Relaxed structures: In0.375Ga0.625As0.8125Sb0.1875/In0.125Al0.5625Ga0.3125As0.375Sb0.625 on InP(001)

Each layer is strained to the substrate's lattice, and an alloy is one quasirandom cell.

A superlattice of the two layers (Al14As27Ga22In12Sb21), relaxed in r2SCAN:
96
Lattice="8.3226 0 0 0 8.3226 0 0 0 36.1363" pbc="T T T"
Ga 4.182 0.114 0.787
In 8.312 0.132 0.794
Ga 8.321 4.034 0.754
Ga 4.169 4.085 0.77
As 2.078 4.005 2.101
As 6.252 4.035 2.134
As 2.19 0.167 2.236
As 6.141 0.149 2.264
In 2.049 6.199 3.53
In 6.287 6.218 3.602
Ga 2.129 2.148 3.695
Ga 6.202 2.135 3.713
As 0.017 2.114 4.99
As 4.15 2.22 5.161
As 0.034 6.227 5.158
Sb 4.139 6.131 5.297
In 0.084 0.064 6.604
In 4.061 0.135 6.737
In 0.007 4.109 6.694
Ga 4.156 4.049 6.824
As 2.149 4.107 8.241
As 6.175 4.096 8.24
Sb 6.277 0.01 8.341
As 2.03 0.027 8.354
Ga 2.032 6.191 9.618
Ga 2.09 2.106 9.696
Ga 6.298 6.088 9.688
Ga 6.221 2.181 9.77
As 0.014 2.197 11.016
As 4.139 2.096 11.135
As 0.019 6.099 11.061
Sb 4.148 6.226 11.191
In 0.006 0.028 12.468
Ga 0.023 4.098 12.517
Ga 4.155 0.125 12.621
Ga 4.139 4.037 12.63
As 2.042 4.048 13.945
As 6.278 4.037 13.908
As 2.131 0.113 14.022
As 6.19 0.124 13.992
Ga 6.263 2.107 15.445
In 2.017 6.21 15.421
In 6.297 6.218 15.365
Ga 2.056 2.118 15.455
As 4.158 2.137 16.817
As 0 2.091 16.863
As 8.294 6.217 17.049
Sb 4.181 6.197 17.093
Al 0.004 0.043 18.273
Al 4.143 0.192 18.303
Al 8.255 4.097 18.345
Ga 4.218 3.981 18.464
Sb 6.234 0.148 19.841
As 6.267 3.999 19.809
Sb 2.079 0.056 19.908
Sb 2.057 4.105 19.957
In 6.205 6.13 21.303
Ga 6.247 2.188 21.461
Al 2.124 6.261 21.465
Al 2.073 2.06 21.596
Sb 0.031 6.31 23.007
Sb 8.267 2.04 23.093
Sb 4.21 2.124 23.133
Sb 4.141 6.206 23.131
Ga 4.276 8.312 24.657
Al 8.19 8.294 24.682
In 0.003 4.213 24.773
Ga 4.172 4.181 24.774
Sb 2.088 8.295 26.136
As 2.183 4.227 26.23
As 6.151 4.196 26.238
As 6.229 8.273 26.162
Ga 6.219 2.062 27.492
Al 2.099 2.196 27.542
Al 6.217 6.242 27.636
Al 2.108 6.162 27.733
As 8.29 6.196 29.044
Sb 4.176 2.077 29.103
Sb 8.304 2.113 29.064
As 4.197 6.216 29.083
Al 0.018 8.201 30.473
Al 4.149 8.188 30.53
Ga 4.267 4.249 30.576
Al 8.218 4.27 30.597
Sb 6.257 0.033 32.049
As 6.23 4.17 32.041
Sb 2.106 4.231 32.081
Sb 2.07 8.249 32.129
Ga 6.212 2.2 33.51
Al 2.112 2.1 33.6
In 6.231 6.168 33.724
Al 2.104 6.22 33.802
Sb 8.291 2.171 35.08
Sb 4.195 2.104 35.198
Sb 0.065 6.159 35.42
Sb 4.111 6.26 35.48
